Relaxed structures: amorphous SiO2/HfO2 with an oxide layer of 75% Na and 25% Nb

Each slab has the added oxide between SiO2 below and HfO2 above. Learned potentials melted, quenched and relaxed it. DFT then relaxed only its middle, for up to 12 steps.

A slab (Hf24Na6Nb2O104Si24), relaxed in r2SCAN:
160
Lattice="10.5 0 0 0 10.5 0 0 0 29" pbc="T T F"
O 0.461 9.756 5.417
O 0.655 1.933 5.522
O 9.621 7.134 5.612
O 3.019 0.403 5.849
O 9.746 4.379 5.916
Si 1.363 0.512 6.026
Si 9.87 8.713 6.11
O 8.379 9.39 6.1
Si 10.28 2.947 6.507
O 5.738 10.232 6.529
Si 9.252 5.818 6.56
Si 4.124 10.233 6.907
O 8.962 2.128 7.045
O 7.651 5.815 6.965
O 4.944 6.432 7.043
O 3.642 8.702 6.968
Si 7.14 9.61 7.157
O 2.16 6.698 7.506
O 1.25 0.537 7.643
O 0.056 8.493 7.563
Si 3.674 7.267 7.678
O 0.745 3.134 7.822
Si 6.43 6.566 7.758
O 6.796 8.162 7.821
O 10.139 5.967 7.916
Si 0.728 7.141 8.159
O 7.773 0.113 8.271
O 4.055 0.388 8.4
Si 8.644 1.46 8.497
Si 0.999 1.764 8.679
O 10.045 1.363 9.336
O 7.683 2.536 9.303
O 6.143 5.999 9.279
O 3.961 7.389 9.273
O 4.983 2.442 9.595
Si 3.826 1.299 9.705
O 2.264 1.854 9.689
O 1.07 7.501 9.668
Si 6.434 2.421 10.341
Si 4.931 6.556 10.268
Na 9.064 4.597 10.381
O 4.1 0.484 11.078
O 6.62 0.994 11.145
O 4.161 5.428 11.082
O 9.762 6.821 11.238
O 5.564 7.67 11.236
Si 0.838 7.312 11.265
O 6.399 3.573 11.473
O 1.714 6.058 11.746
O 9.586 2.958 11.879
O 1.088 8.702 12.032
Si 5.345 0.566 12.126
Na 1.222 2.084 12.167
Si 2.992 5.183 12.271
O 2.748 3.657 12.527
O 7.816 7.925 12.561
Si 6.216 8.115 12.621
O 8.37 5.206 12.691
Si 8.945 6.732 12.653
Na 8.647 0.866 12.795
O 5.8 9.691 12.85
Si 6.186 3.252 13.088
O 5.271 1.845 13.166
Si 9.021 3.722 13.154
O 2.448 0.194 13.297
Si 1.361 9.554 13.459
O 3.514 6.004 13.599
O 7.652 2.891 13.651
O 9.939 6.984 13.826
O 10.389 10.341 13.805
O 5.552 4.471 13.903
O 5.777 7.227 13.885
Na 3.109 2.157 14.282
O 10.049 3.786 14.372
Si 4.903 5.905 14.414
O 1.562 8.454 14.65
Si 10.056 10.409 15.449
Hf 0.128 7.335 15.672
Na 7.395 7.851 15.705
O 8.883 0.95 15.81
O 9.432 8.965 15.847
Na 3.393 8.618 15.914
O 4.902 6.145 15.966
O 0.972 0.25 16.174
O 9.053 6.005 16.231
Hf 10.288 4.16 16.324
O 1.268 5.744 16.279
O 1.117 3.028 17.279
O 8.935 3.211 17.469
O 3.565 10.158 17.678
O 6.548 10.211 17.678
Hf 8.331 1.124 17.78
O 3.582 2.118 17.783
O 6.476 2.153 17.804
O 6.746 4.944 17.826
O 3.205 7.423 17.844
O 6.818 7.438 17.816
O 0.239 7.648 17.768
Hf 1.686 1.06 17.873
O 3.271 4.96 17.861
Hf 5.044 6.066 18.075
Hf 8.421 5.991 18.222
Nb 5.051 0.832 18.325
O 10.352 5.134 18.268
Nb 1.674 6.014 18.286
O 10.254 1.224 18.432
O 8.636 9.825 18.974
O 1.537 9.883 19.223
Hf 10.238 3.231 19.268
Hf 3.297 3.499 19.338
Hf 6.815 3.527 19.343
Hf 3.301 8.773 19.319
Hf 6.849 8.788 19.266
Hf 10.334 8.802 19.364
O 5.032 4.615 19.585
O 8.478 4.622 19.724
O 1.65 4.694 19.698
O 5.044 7.397 19.713
O 5.07 9.947 19.701
O 1.671 2.135 19.779
O 5.026 2.058 19.848
O 8.377 2.076 19.783
O 1.605 7.356 19.826
O 8.603 7.417 19.752
O 3.305 8.502 21.449
O 6.807 8.504 21.448
O 10.307 8.504 21.448
O 3.302 3.252 21.451
O 6.803 3.253 21.452
O 10.305 3.251 21.454
O 3.304 0.725 21.644
O 6.806 0.727 21.646
O 10.304 0.724 21.648
O 3.305 5.976 21.647
O 6.802 5.975 21.646
O 10.301 5.976 21.648
Hf 1.554 1.839 21.936
Hf 5.055 1.84 21.933
Hf 8.556 1.841 21.937
Hf 1.553 7.089 21.932
Hf 5.054 7.091 21.933
Hf 8.552 7.089 21.934
Hf 3.303 4.503 23.036
Hf 6.801 4.503 23.036
Hf 10.303 4.503 23.038
Hf 3.304 9.754 23.034
Hf 6.805 9.754 23.034
Hf 10.304 9.751 23.035
O 1.554 3.208 23.409
O 5.053 3.207 23.406
O 8.555 3.209 23.409
O 1.553 8.458 23.403
O 5.056 8.459 23.404
O 8.554 8.458 23.405
O 1.555 0.399 23.461
O 5.053 0.399 23.458
O 8.553 0.4 23.463
O 1.553 5.649 23.459
O 5.053 5.649 23.461
O 8.55 5.649 23.462

A slab (Hf24Na6Nb2O104Si24), relaxed in r2SCAN:
160
Lattice="10.5 0 0 0 10.5 0 0 0 29" pbc="T T F"
O 3.448 8.718 5.351
O 0.634 7.739 5.506
O 6.03 9.548 5.481
O 8.596 8.468 5.839
O 4.009 0.845 5.947
O 7.993 0.663 6.112
Si 2.166 7.961 6.077
Si 4.506 9.771 6.062
O 9.42 3.087 6.231
O 9.349 5.873 6.322
O 2.666 6.396 6.303
Si 7.485 9.611 6.254
O 3.148 3.468 6.415
Si 9.773 7.464 6.395
O 10.472 0.589 6.497
Si 9.185 1.55 6.79
Si 3.411 1.947 7.01
Si 9.834 4.478 7.036
Si 2.521 4.906 7.011
O 0.948 4.583 7.185
O 1.863 9.152 7.191
Si 1.078 0.036 7.553
O 2.069 1.305 7.668
O 4.611 9.432 7.66
O 7.209 9.273 7.817
O 10.144 7.732 7.972
O 4.399 2.02 8.307
O 8.902 1.745 8.391
O 3.348 5.159 8.368
O 9.188 4.302 8.525
Si 5.838 8.989 8.615
O 0.243 10.16 8.893
O 5.655 7.423 9.003
Si 0.039 8.592 9.325
Si 8.662 3.009 9.395
O 2.64 2.895 9.831
Si 3.033 4.482 9.826
Si 3.964 1.898 9.895
O 5.814 9.929 9.935
O 7.257 3.409 9.993
Na 8.386 6.179 10.029
O 1.374 7.964 9.964
O 1.645 5.193 10.251
O 9.361 8.629 10.441
O 9.795 2.753 10.542
Si 5.387 6.88 10.538
O 3.22 0.591 10.6
O 6.334 5.59 10.649
Na 0.996 1.322 10.711
O 3.757 6.967 10.654
O 5.217 2.312 10.768
O 4.29 4.522 10.786
Si 5.9 3.892 10.998
Si 2.377 7.579 11.201
O 9.783 5.232 11.521
Si 6.092 9.61 11.519
O 5.995 7.986 11.582
Si 0.93 5.276 11.697
O 7.612 10.073 11.877
Si 9.827 3.588 11.961
O 2.751 8.897 11.989
Si 9.051 9.289 11.955
Si 3.321 10.386 12.098
O 1.579 6.628 12.281
O 0.929 3.791 12.403
O 4.921 10.313 12.422
O 10.283 10.262 12.429
O 6.307 3.866 12.541
O 8.806 2.964 12.919
O 8.86 8.02 12.901
O 2.224 0.53 13.121
Si 0.739 0.059 13.825
Hf 7.408 3.766 14.198
Nb 7.856 7.502 14.477
O 6.235 8.133 14.492
O 0.23 1.386 14.578
O 8.015 5.611 14.572
O 0.744 9.307 14.8
O 5.812 3.64 15.316
O 8.72 2.894 15.509
Si 10.191 2.307 15.85
O 8.643 8.492 15.808
O 0.731 3.571 16.063
O 3.71 4.958 16.261
Na 6.679 9.739 16.406
Na 8.955 4.827 16.71
Hf 0.069 8.498 16.697
Na 3.129 0.339 16.852
Na 3.724 7.391 16.859
Nb 5.404 4.17 17.066
O 10.195 1.482 17.236
Hf 2.243 4.13 17.267
O 10.341 6.608 17.255
O 4.711 9.374 17.319
O 6.904 5.353 17.418
O 1.855 8.961 17.405
O 6.285 2.583 17.67
O 3.884 3.033 17.88
O 10.002 9.303 18.4
O 1.928 5.679 18.507
O 4.775 5.799 18.526
O 7.016 9.487 18.6
O 1.678 2.664 18.665
O 8.689 3.45 18.762
Hf 10.232 2.238 19.152
Hf 10.365 6.087 19.247
Hf 4.974 9.488 19.179
O 3.232 0.275 19.253
Hf 7.111 2.385 19.442
Hf 6.746 6.015 19.364
O 8.549 6.999 19.434
Hf 1.683 9.422 19.376
O 3.334 8.149 19.63
O 8.595 0.946 19.735
Hf 8.499 9.418 19.707
Hf 3.323 2.335 19.774
Hf 3.353 6.086 19.868
O 5.624 0.924 20.019
O 0.672 0.601 20.089
O 6.272 4.168 20.063
O 0.205 4.263 20.058
O 0.706 7.659 20.083
O 5.83 7.663 20.08
O 3.547 4.171 20.367
O 7.227 2.446 21.668
O 1.977 2.456 21.667
O 1.979 5.944 21.662
O 7.228 5.948 21.665
O 1.979 9.447 21.666
O 7.229 9.442 21.667
O 4.702 2.446 21.861
O 9.95 2.45 21.858
O 4.703 5.945 21.858
O 9.953 5.948 21.855
O 4.703 9.445 21.858
O 9.955 9.451 21.86
Hf 0.57 4.199 22.148
Hf 0.57 7.697 22.146
Hf 0.567 0.701 22.151
Hf 5.818 0.695 22.151
Hf 5.818 4.197 22.15
Hf 5.821 7.695 22.151
Hf 3.233 2.447 23.249
Hf 3.234 5.945 23.246
Hf 8.486 5.946 23.248
Hf 3.235 9.444 23.248
Hf 8.485 9.445 23.249
Hf 8.483 2.448 23.251
O 1.941 0.703 23.62
O 7.19 0.696 23.621
O 1.942 4.203 23.624
O 7.193 4.2 23.621
O 1.943 7.696 23.618
O 7.193 7.697 23.624
O 4.381 0.694 23.674
O 9.631 0.699 23.676
O 4.383 4.196 23.674
O 9.634 4.198 23.674
O 4.383 7.695 23.674
O 9.635 7.696 23.671

A slab (Hf24Na6Nb2O104Si24), relaxed in r2SCAN:
160
Lattice="10.5 0 0 0 10.5 0 0 0 28" pbc="T T F"
O 6.463 9.793 5.023
O 0.962 0.732 5.077
O 8.982 10.395 5.084
O 3.79 0.089 5.305
O 9.45 2.54 5.325
O 8.366 7.775 5.261
O 7.145 3.904 5.404
O 9.337 5.275 5.634
Si 7.912 9.303 5.602
Si 9.97 1.032 5.685
O 4.889 5.607 5.707
O 4.597 8.189 5.752
Si 2.286 0.317 5.941
O 4.737 3.018 5.947
Si 5.062 9.721 5.862
Si 8.681 3.822 5.972
Si 5.747 4.28 6.139
Si 9.066 6.73 6.316
Si 4.341 6.861 6.612
O 0.046 7.358 6.646
O 1.889 9.407 6.653
O 2.49 1.681 6.815
O 2.732 6.909 6.958
Si 3.699 2.698 7.137
Si 1.471 7.931 7.21
O 7.829 9.237 7.236
O 9.979 0.842 7.3
O 5.452 10.163 7.401
O 8.748 3.639 7.592
O 8.011 6.479 7.576
O 3.157 4.156 7.677
O 6.177 4.528 7.69
O 5.326 6.929 7.922
O 0.675 4.201 8.316
Si 6.609 5.971 8.297
Si 6.807 9.943 8.291
O 4.516 2.015 8.356
O 7.613 0.857 8.65
Si 9.245 0.877 8.718
O 1.22 8.261 8.8
Si 9.724 3.702 8.88
Si 2.173 4.202 8.992
Na 4.466 8.622 9.03
O 9.751 2.184 9.5
O 9.744 10.057 9.483
O 2.437 2.756 9.742
O 6.494 9.228 9.651
O 3.372 0.091 9.8
Si 3.733 1.728 9.773
O 2.562 5.54 9.864
O 6.644 5.901 9.859
Si 0.339 8.996 9.96
O 9.154 4.624 10.053
Na 7.671 7.553 10.754
O 9.98 7.894 10.755
O 3.324 8.062 10.833
Na 6.481 0.581 10.895
O 1.31 9.733 11.05
O 4.597 2.022 11.07
Si 2.942 9.669 11.125
Na 5.947 4.179 11.201
Si 2.826 6.49 11.187
Si 9.569 4.449 11.649
O 0.45 3.767 11.819
O 1.46 6.703 11.992
O 3.961 5.794 12.097
O 9.375 5.966 12.24
Si 10.432 7.179 12.17
Na 0.854 1.729 12.368
O 8.285 3.707 12.411
O 3.591 10.325 12.411
O 6.544 1.783 12.665
Nb 4.353 1.635 13.242
Si 7.917 2.336 13.192
O 9.124 1.207 13.265
O 4.597 3.613 13.412
O 10.226 8.164 13.394
Si 4.122 5.14 13.619
O 2.593 1.887 14.021
O 5.365 5.941 14.307
O 2.749 5.381 14.406
O 5.079 0.766 14.553
O 7.965 2.623 14.842
O 10.027 5.7 14.989
O 8.52 9.518 14.991
Nb 9.011 0.718 15.209
O 7.772 6.599 15.184
Hf 9.582 7.674 15.237
O 0.366 3.458 15.545
Hf 8.562 4.464 15.607
Na 4.083 9.416 15.559
Si 6.214 6.292 15.653
Hf 1.365 5.252 15.797
O 1.076 7.453 15.833
O 0.23 0.664 15.938
Hf 1.917 2.137 15.922
O 5.508 7.507 16.417
O 6.608 4.904 16.473
O 3.181 0.763 16.685
O 2.762 3.845 16.678
O 8.345 0.876 17.014
O 9.569 8.042 17.263
O 8.914 4.214 17.419
O 3.148 8.055 17.387
Hf 1.285 7.828 17.767
O 1.395 5.742 17.882
O 1.252 1.997 18.084
Hf 10.216 0.732 18.153
Hf 4.887 7.864 18.368
O 6.536 9.305 18.423
O 1.199 9.833 18.456
Hf 2.864 0.695 18.61
Hf 7.414 4.663 18.628
O 6.529 6.552 18.634
O 6.563 2.762 18.681
Hf 2.808 4.39 18.651
Hf 8.097 7.941 18.69
Hf 7.276 0.974 18.799
O 3.655 2.577 19.149
O 3.952 5.945 19.078
O 9.086 2.064 19.155
O 8.924 6.107 19.213
O 4.046 9.65 19.192
O 9.014 9.791 19.184
O 2.545 0.828 20.792
O 7.798 0.834 20.778
O 2.545 4.317 20.799
O 7.798 4.33 20.778
O 2.548 7.816 20.791
O 7.8 7.827 20.775
O 5.068 0.83 20.976
O 10.322 0.83 20.987
O 5.07 4.328 20.981
O 10.323 4.328 20.991
O 5.071 7.826 20.972
O 10.326 7.83 20.983
Hf 3.95 2.578 21.278
Hf 9.207 2.58 21.27
Hf 3.953 6.076 21.277
Hf 9.209 6.08 21.266
Hf 3.955 9.576 21.269
Hf 9.21 9.58 21.267
Hf 1.29 0.826 22.379
Hf 6.539 0.83 22.361
Hf 1.288 4.325 22.383
Hf 6.542 4.33 22.363
Hf 1.29 7.825 22.377
Hf 6.541 7.829 22.358
O 7.829 2.583 22.735
O 7.83 6.083 22.73
O 2.582 9.571 22.74
O 7.829 9.58 22.728
O 0.138 2.577 22.807
O 2.581 2.57 22.756
O 5.39 2.579 22.797
O 0.138 6.08 22.803
O 2.58 6.074 22.751
O 5.39 6.083 22.797
O 0.139 9.577 22.804
O 5.39 9.58 22.791

A slab (Hf24Na6Nb2O104Si24), relaxed in r2SCAN:
160
Lattice="10.5 0 0 0 10.5 0 0 0 29" pbc="T T F"
O 3.967 4.629 5.389
O 3.258 1.998 5.624
O 1.226 3.705 5.68
O 4.621 7.228 5.722
Si 2.859 3.557 5.984
O 6.643 5.344 6.052
Si 5.016 5.669 6.136
O 9.304 4.615 6.432
O 6.356 9.007 6.386
O 3.869 9.921 6.441
O 9.648 1.973 6.452
O 8.404 7.239 6.49
O 8.76 9.915 6.613
Si 10.417 3.417 6.662
Si 4.815 8.59 6.656
Si 8.084 5.656 6.816
Si 3.644 0.997 6.871
Si 7.81 8.662 7.018
Si 8.967 0.831 7.401
O 5.014 1.647 7.459
O 2.965 3.715 7.595
O 4.716 5.544 7.713
O 2.458 1.23 8.013
O 7.546 1.38 7.959
O 0.539 3.223 8.181
O 4.599 8.04 8.185
O 8.011 5.58 8.445
O 2.336 6.853 8.369
Si 2.073 2.758 8.547
Si 6.07 1.26 8.606
Si 3.93 6.607 8.611
O 9.85 0.458 8.695
O 7.625 8.585 8.651
O 5.637 10.237 8.975
O 10.43 6.488 9.169
O 0.984 8.976 9.261
Si 1.211 7.378 9.436
Na 3.451 9.618 9.626
Si 9.054 5.732 9.701
Si 6.662 9.228 9.765
O 6.023 2.265 9.87
Si 0.317 10.333 9.907
O 2.622 2.878 10.043
O 9.643 4.31 10.125
O 4.035 6.199 10.161
O 1.81 0.386 10.399
O 5.758 8.19 10.546
O 7.38 10.187 10.829
O 0.409 2.196 10.899
O 1.692 7.086 10.945
O 8.227 6.209 11.03
Si 1.993 1.847 11.173
O 8.36 2.366 11.208
Si 9.737 3.196 11.249
Si 6.767 2.635 11.274
O 10.02 10.059 11.284
Si 3.112 6.474 11.513
O 6.537 4.179 11.668
O 3.758 7.894 12.14
Si 5.374 8.005 12.139
Si 7.25 5.567 12.241
Si 6.916 0.031 12.37
O 6.257 1.526 12.37
O 2.742 1.718 12.526
O 2.935 5.292 12.498
O 6.065 6.623 12.485
O 10.109 3.819 12.711
O 5.813 9.422 12.792
Si 9.841 10.306 12.913
O 8.24 10.394 13.242
O 10.273 1.317 13.323
Na 2.478 9.837 13.351
Na 0.975 5.532 13.498
Na 3.953 3.623 13.558
O 7.943 5.343 13.64
O 0.21 9.244 13.715
Si 10.151 2.783 13.996
O 5.06 7.654 14.737
O 8.428 8.207 14.786
O 1.042 2.961 14.854
O 1.791 7.326 14.897
O 8.904 3.039 14.973
O 6.024 4.246 15.261
Hf 10.287 7.805 15.324
O 9.895 5.833 15.419
O 6.201 10.277 15.417
Hf 8.046 4.889 15.622
Hf 6.698 8.303 15.615
Na 8.034 1.052 15.718
Hf 3.479 7.302 15.849
O 3.8 5.307 15.947
O 10.159 0.545 16.226
Nb 0.737 1.895 16.505
Na 1.43 5.056 16.553
O 7.212 6.528 16.723
O 3.729 9.225 16.793
Nb 5.125 4.213 16.9
Hf 5.343 0.204 17.118
O 4.782 2.264 17.056
O 10.481 8.075 17.22
O 2.216 1.305 17.401
O 10.458 3.331 17.399
O 7.085 3.818 17.459
O 6.32 8.768 17.584
O 7.037 0.883 17.932
O 3.054 7.033 17.865
O 3.273 4.066 18.125
O 5.32 5.572 18.458
O 9.233 5.664 18.635
Hf 6.765 7.181 18.71
Hf 3.334 8.918 18.794
O 4.16 0.255 18.906
Hf 3.284 2.151 18.967
Hf 6.934 2.478 18.968
Hf 10.313 7.317 19.019
Hf 10.344 4.129 19.206
O 1.273 5.656 19.219
Hf 3.349 5.702 19.279
O 8.465 8.035 19.532
O 5.084 2.929 19.638
O 4.924 7.952 19.593
O 1.558 8.442 19.605
O 1.541 2.914 19.665
O 8.685 3.034 19.654
O 3.305 1.595 21.243
O 6.802 1.597 21.241
O 10.3 1.595 21.238
O 3.304 6.846 21.241
O 6.798 6.846 21.243
O 10.303 6.845 21.238
O 3.306 4.122 21.434
O 6.799 4.123 21.435
O 10.304 4.12 21.433
O 3.305 9.372 21.434
O 6.801 9.374 21.433
O 10.303 9.372 21.433
Hf 1.555 3.007 21.721
Hf 5.052 3.005 21.725
Hf 8.551 3.007 21.723
Hf 1.553 8.258 21.72
Hf 5.053 8.255 21.724
Hf 8.552 8.258 21.722
Hf 3.305 0.342 22.825
Hf 6.803 0.343 22.825
Hf 10.304 0.345 22.823
Hf 3.304 5.592 22.825
Hf 6.802 5.591 22.827
Hf 10.304 5.592 22.822
O 1.549 1.638 23.195
O 5.056 1.636 23.201
O 8.555 1.637 23.198
O 1.556 4.444 23.248
O 8.552 4.442 23.249
O 1.55 6.886 23.191
O 5.053 6.885 23.199
O 8.554 6.883 23.192
O 1.555 9.697 23.246
O 8.552 9.694 23.248
O 5.051 4.442 23.256
O 5.054 9.693 23.252

A slab (Hf24Na6Nb2O104Si24), relaxed in r2SCAN:
160
Lattice="10.5 0 0 0 10.5 0 0 0 29" pbc="T T F"
O 2.502 4.258 5.255
O 5.231 5.897 5.477
O 10.445 3.09 5.673
Si 3.899 4.96 5.904
O 7.493 2.953 6.098
O 7.966 6.501 6.133
O 4.702 3.563 6.232
Si 1.437 3.488 6.268
Si 9.06 3.06 6.613
Si 6.396 6.218 6.621
O 0.376 6.528 6.646
O 2.119 2.193 6.932
O 3.147 6.063 6.877
Si 6.14 3.351 6.981
Si 9.309 6.097 7.016
O 9.16 4.525 7.258
O 5.918 7.503 7.476
O 9.197 1.808 7.647
O 1.319 4.409 7.628
O 6.425 4.864 7.558
Si 1.668 5.991 7.567
O 5.834 2.175 8.051
O 5.696 10.062 8.215
O 3.481 0.656 8.296
Si 2.323 1.757 8.484
O 9.209 6.753 8.465
Si 6.169 8.598 8.636
Si 5.029 0.92 8.715
O 7.749 8.847 8.827
O 0.892 1.212 9.006
O 1.892 6.64 9.047
Si 9.854 1.72 9.129
Si 8.916 7.944 9.457
O 2.916 2.691 9.685
O 10.196 8.834 9.821
O 5.392 8.113 9.93
O 9.698 3.127 10.022
O 9.123 0.642 10.095
O 5.011 1.137 10.312
Na 7.503 5.004 10.411
Si 1.79 6.192 10.624
O 0.534 5.194 10.754
O 8.355 7.197 10.779
Si 3.878 2.15 10.924
Si 9.945 10.006 10.936
O 3.11 5.398 11.095
O 5.639 5.961 11.329
O 4.767 3.419 11.362
Si 10.217 3.958 11.386
O 0.788 0.122 11.51
O 1.589 7.522 11.521
Si 5.421 7.592 11.455
Si 4.449 4.936 11.893
O 3.047 1.347 12.048
O 4.054 7.934 12.139
O 9.008 9.369 12.105
O 8.973 4.594 12.243
Si 8.149 7.994 12.213
O 6.583 8.369 12.257
O 0.528 3.031 12.405
Si 1.859 0.41 12.692
Si 2.575 7.935 12.773
O 2.355 9.475 13.221
O 8.478 6.939 13.323
O 4.489 4.9 13.442
Na 7.269 2.334 13.724
Si 8.543 5.367 13.724
O 1.17 1.132 13.946
O 2.388 6.812 13.88
Si 0.372 2.574 14.014
O 7.124 4.709 14.007
O 9.324 2.456 14.49
O 9.482 5.358 15.036
O 0.99 3.534 15.103
O 10.064 8.203 15.08
Hf 5.454 4.56 15.222
O 5.761 2.614 15.357
Si 3.199 6.734 15.356
O 4.333 7.827 15.364
O 3.629 5.233 15.764
Nb 0.056 6.979 16.248
O 1.941 7.137 16.336
Hf 9.668 3.539 16.4
Na 2.628 3.414 16.505
Na 3.139 9.387 16.531
Na 9.796 10.175 16.548
O 6.251 5.69 16.701
Na 6.01 8.217 16.851
O 7.561 0.276 17.226
Hf 6.173 1.735 17.188
O 10.479 1.975 17.223
O 10.456 5.11 17.444
O 4.585 0.55 17.526
O 7.897 3.171 17.476
O 10.282 8.006 17.721
O 4.944 3.426 17.821
O 4.196 8.548 18.421
Nb 5.874 5.202 18.497
O 7.613 8.413 18.499
O 0.93 10.263 18.545
O 1.767 3.337 18.551
O 4.013 5.534 18.758
Hf 0.677 1.628 19.051
O 7.733 5.29 19.083
O 6.532 1.578 19.249
Hf 7.753 10.346 19.205
O 1.859 6.872 19.34
Hf 0.713 5.139 19.39
Hf 4.221 10.347 19.375
O 9.157 1.439 19.564
Hf 7.909 3.131 19.628
Hf 3.713 3.3 19.558
Hf 0.63 8.493 19.593
O 2.977 1.446 19.704
O 5.861 6.741 19.815
Hf 3.818 7.276 19.831
O 9.9 6.687 19.931
Hf 7.96 7.18 19.93
O 5.865 3.931 20.148
O 9.707 3.979 20.174
O 9.315 9.293 20.247
O 5.97 9.76 20.23
O 2.615 9.202 20.271
O 2.46 4.574 20.405
O 0.718 2.854 21.859
O 4.216 2.854 21.86
O 7.718 2.857 21.859
O 0.72 8.105 21.861
O 4.217 8.105 21.862
O 7.721 8.106 21.861
O 0.722 0.13 22.055
O 4.222 0.13 22.056
O 7.722 0.132 22.053
O 0.724 5.382 22.056
O 4.223 5.381 22.056
O 7.723 5.383 22.053
Hf 2.472 4.266 22.345
Hf 5.973 4.267 22.343
Hf 9.473 4.268 22.343
Hf 2.471 9.517 22.347
Hf 5.972 9.518 22.345
Hf 9.472 9.518 22.346
Hf 0.722 1.603 23.443
Hf 4.223 1.603 23.444
Hf 7.723 1.604 23.442
Hf 0.724 6.853 23.446
Hf 4.224 6.851 23.446
Hf 7.724 6.852 23.445
O 2.469 2.896 23.818
O 5.97 2.897 23.814
O 9.47 2.897 23.815
O 2.469 8.146 23.821
O 5.97 8.147 23.817
O 9.472 8.147 23.819
O 2.473 0.455 23.87
O 5.974 0.456 23.869
O 9.472 0.456 23.869
O 2.475 5.704 23.871
O 5.975 5.706 23.869
O 9.474 5.706 23.869

A slab (Hf24Na6Nb2O104Si24), relaxed in r2SCAN:
160
Lattice="10.5 0 0 0 10.5 0 0 0 28" pbc="T T F"
O 4.016 4.548 5.003
O 1.372 5.433 5.123
O 9.2 5.596 5.075
O 5.059 8.904 5.084
O 6.581 5.103 5.209
O 3.246 7.139 5.183
O 7.426 7.683 5.249
O 7.062 10.428 5.321
O 5.934 2.507 5.367
O 8.515 2.015 5.47
O 2.529 9.743 5.461
O 0.161 3.307 5.643
Si 2.9 5.617 5.591
Si 5.436 4.038 5.675
Si 7.759 6.128 5.658
O 0.315 0.647 5.773
Si 0.003 4.905 5.796
Si 3.629 8.592 5.755
Si 6.535 8.962 5.75
Si 7.073 1.446 5.901
Si 9.963 1.967 6.173
Si 1.467 10.311 6.546
O 2.956 5.472 7.216
O 5.168 4.098 7.29
O 7.894 6.068 7.269
O 0.84 8.974 7.265
O 10.377 5.223 7.395
O 3.792 8.636 7.391
O 6.391 8.9 7.389
O 7.075 1.338 7.519
O 2.117 0.875 7.62
O 5.305 6.587 7.749
O 9.82 1.981 7.793
Si 4.356 5.309 8.014
O 4.625 1.343 8.099
Si 5.158 8.145 8.132
Si 9.157 5.873 8.248
Si 10.407 8.779 8.612
O 9.683 7.314 8.734
O 9.343 10.011 8.657
Si 3.183 1.118 8.84
Si 6.119 1.562 8.794
Na 1.274 3.759 8.952
Si 9.93 0.981 9.121
O 8.578 4.913 9.404
O 6.561 2.992 9.473
O 3.971 5.229 9.559
O 5.021 8.251 9.698
O 0.862 0.691 9.779
O 3.044 2.466 9.82
O 3.161 10.361 9.832
O 6.25 0.444 9.956
O 0.782 8.707 9.957
O 9.116 1.83 10.207
Si 7.427 4.116 10.289
O 6.328 5.199 10.742
Si 1.804 9.827 10.663
O 0.276 3.972 10.914
Si 4.749 5.335 11.013
Na 0.317 6.607 10.976
Si 4.304 8.274 11.169
Si 9.7 2.883 11.343
O 2.731 8.508 11.287
Si 3.496 2.591 11.43
Si 5.794 0.37 11.527
O 8.211 3.601 11.628
O 4.683 1.549 11.729
O 4.495 6.745 11.73
O 4.052 4.09 11.778
O 5.15 9.432 11.923
O 1.414 10.452 12.11
O 2.258 2.404 12.427
O 7.042 0.635 12.49
O 10.201 2.021 12.639
Si 1.157 1.276 13.026
Na 1.24 4.453 13.094
O 10.438 6.376 13.102
O 9.628 9.257 13.629
O 6.681 5.666 13.822
Na 7.483 3.536 14.036
Hf 7.972 10.291 14.019
Nb 10.133 7.599 14.379
O 6.89 8.735 14.404
O 1.354 1.042 14.548
Nb 6.556 6.905 15.069
O 8.243 1.316 15.19
Na 2.713 9.805 15.199
O 1.248 7.67 15.267
O 8.711 6.973 15.456
O 4.754 7.057 15.482
Na 1.484 1.981 16.656
O 6.815 5.901 16.841
O 3.4 0.618 16.954
O 9.776 3.084 17.004
O 6.526 3.187 17.024
O 3.455 3.316 17.023
O 6.399 0.605 17.068
Hf 8.115 1.932 17.133
O 10.008 8.611 17.15
O 3.069 8.558 17.173
Hf 1.314 7.429 17.326
O 6.603 8.294 17.263
Hf 4.826 1.857 17.521
Hf 4.648 7.221 17.516
O 10.382 6.002 17.604
O 2.751 6.068 17.615
Hf 8.442 7.141 17.61
O 8.496 0.435 18.443
O 1.227 0.445 18.541
Hf 9.958 4.27 18.593
Hf 3.188 4.387 18.608
Hf 6.601 4.532 18.588
Hf 6.553 9.804 18.628
Hf 3.06 10.006 18.622
O 4.935 5.675 18.76
Hf 10.143 9.833 18.761
O 8.286 5.641 18.918
O 4.825 0.519 19.073
O 8.22 3.114 19.091
O 1.324 3.598 19.067
O 1.291 8.388 19.14
O 4.808 8.505 19.111
O 4.893 3.18 19.159
O 8.327 8.464 19.178
O 3.069 4.378 20.788
O 6.571 4.379 20.787
O 10.069 4.378 20.786
O 3.068 9.63 20.799
O 6.571 9.629 20.797
O 10.067 9.63 20.802
O 3.07 1.849 20.986
O 6.567 1.85 20.987
O 10.068 1.851 20.988
O 3.069 7.104 20.992
O 6.568 7.103 20.991
O 10.069 7.103 20.992
Hf 1.319 2.964 21.269
Hf 4.818 2.963 21.271
Hf 8.317 2.965 21.269
Hf 1.319 8.218 21.284
Hf 4.82 8.216 21.282
Hf 8.319 8.217 21.283
Hf 3.068 0.381 22.381
Hf 6.568 0.379 22.381
Hf 10.067 0.383 22.383
Hf 3.068 5.626 22.374
Hf 6.568 5.626 22.374
Hf 10.068 5.625 22.374
O 1.318 4.33 22.744
O 4.82 4.33 22.744
O 8.321 4.331 22.744
O 1.319 1.526 22.798
O 4.817 1.524 22.802
O 8.316 1.526 22.8
O 1.319 6.77 22.803
O 4.817 6.77 22.804
O 8.316 6.771 22.802
O 1.32 9.584 22.759
O 4.823 9.582 22.756
O 8.317 9.584 22.758
